Relaxed structures: F-43m ZnTe(110) on P42/ncm AuBr(001)

2 cells of ZnTe(110) on 3 of AuBr(001), with [1-10] along [100]; the film is strained by +3.1% and −2.8% in the plane and −0.6% along its normal. The learned potential PET-MAD placed the film on the substrate, for up to three pairs of terminations. DFT then relaxed up to 6 Å on each side of the interface, with the rest of the substrate held and the rest of the film rigid, and the same atoms of each slab alone.

The interface (18 Au, 18 Br, 18 Te and 18 Zn atoms), relaxed in r2SCAN+rVV10:
72
Lattice="4.1836 0 0 0 12.5509 0 0 0 50.4" pbc="T T F"
Br 0.002 2.089 6.821
Br 0.002 6.273 6.821
Br 0.002 10.457 6.821
Au 1.048 1.041 8.814
Au 3.141 3.131 8.816
Au 1.048 5.225 8.814
Au 3.141 7.314 8.816
Au 1.048 9.409 8.814
Au 3.141 11.498 8.816
Br 2.095 4.176 10.8
Br 2.095 8.36 10.8
Br 2.095 12.544 10.8
Br 0 2.092 13.103
Br 0 6.275 13.103
Br 0 10.459 13.103
Au 3.138 1.046 15.089
Au 1.046 3.138 15.089
Au 3.138 5.23 15.089
Au 1.046 7.321 15.089
Au 3.138 9.413 15.089
Au 1.046 11.505 15.089
Br 2.092 0 17.075
Br 2.092 4.184 17.075
Br 2.092 8.367 17.075
Br 0.076 6.18 19.294
Br 4.1 10.568 19.342
Br 0.036 2.053 19.514
Au 3.168 7.297 21.2
Au 1.018 9.426 21.226
Au 1.09 5.213 21.345
Au 3.108 11.509 21.418
Au 1.052 1.021 21.528
Au 3.169 3.135 21.476
Br 2.102 8.346 23.158
Br 2.111 4.272 23.404
Br 2.076 12.44 23.49
Te 0.015 2.316 26.121
Te 0.032 8.619 26.196
Zn 2.108 1.029 26.831
Zn 2.123 7.328 26.901
Zn 0.028 3.693 28.349
Zn 0.024 10.004 28.41
Te 2.12 5.297 28.478
Te 2.115 11.601 28.483
Zn 2.121 0.618 30.614
Te 0.029 2.212 30.571
Zn 2.119 6.877 30.607
Te 0.027 8.476 30.586
Zn 0.029 3.739 32.73
Te 2.12 5.33 32.73
Zn 0.029 10.015 32.73
Te 2.12 11.605 32.73
Zn 2.121 0.602 34.868
Te 0.029 2.192 34.869
Zn 2.121 6.877 34.868
Te 0.029 8.468 34.869
Zn 0.029 3.739 37.007
Te 2.12 5.33 37.007
Zn 0.029 10.015 37.007
Te 2.12 11.605 37.007
Zn 2.12 0.617 39.114
Zn 2.12 6.893 39.114
Te 0.026 2.214 39.162
Te 0.026 8.49 39.162
Te 2.117 5.326 41.249
Te 2.117 11.602 41.249
Zn 0.027 3.727 41.356
Zn 0.027 10.002 41.356
Zn 2.112 1.081 42.841
Zn 2.112 7.356 42.841
Te 0.021 2.349 43.591
Te 0.021 8.624 43.591

The strained slab of F-43m ZnTe(110) alone (18 Te and 18 Zn atoms), relaxed in r2SCAN+rVV10:
36
Lattice="4.1836 0 0 0 12.5509 0 0 0 30.72" pbc="T T F"
Te 0.026 2.333 6.64
Te 0.026 8.609 6.64
Zn 2.117 1.065 7.388
Zn 2.117 7.341 7.389
Zn 0.032 3.715 8.873
Zn 0.032 9.99 8.873
Te 2.122 5.315 8.982
Te 2.122 11.589 8.982
Zn 2.125 0.607 11.112
Te 0.032 2.203 11.07
Zn 2.125 6.883 11.112
Te 0.032 8.478 11.069
Zn 0.035 3.73 13.219
Te 2.126 5.321 13.219
Zn 0.035 10.006 13.219
Te 2.126 11.596 13.219
Zn 2.126 0.593 15.358
Te 0.034 2.183 15.358
Zn 2.126 6.868 15.358
Te 0.034 8.459 15.358
Zn 0.035 3.73 17.496
Te 2.126 5.321 17.496
Zn 0.035 10.006 17.496
Te 2.126 11.596 17.496
Zn 2.125 0.609 19.603
Zn 2.125 6.884 19.603
Te 0.032 2.205 19.651
Te 0.032 8.481 19.651
Te 2.122 5.317 21.738
Te 2.122 11.593 21.738
Zn 0.032 3.718 21.845
Zn 0.032 9.994 21.845
Zn 2.117 1.072 23.33
Zn 2.117 7.348 23.33
Te 0.026 2.34 24.08
Te 0.026 8.615 24.08
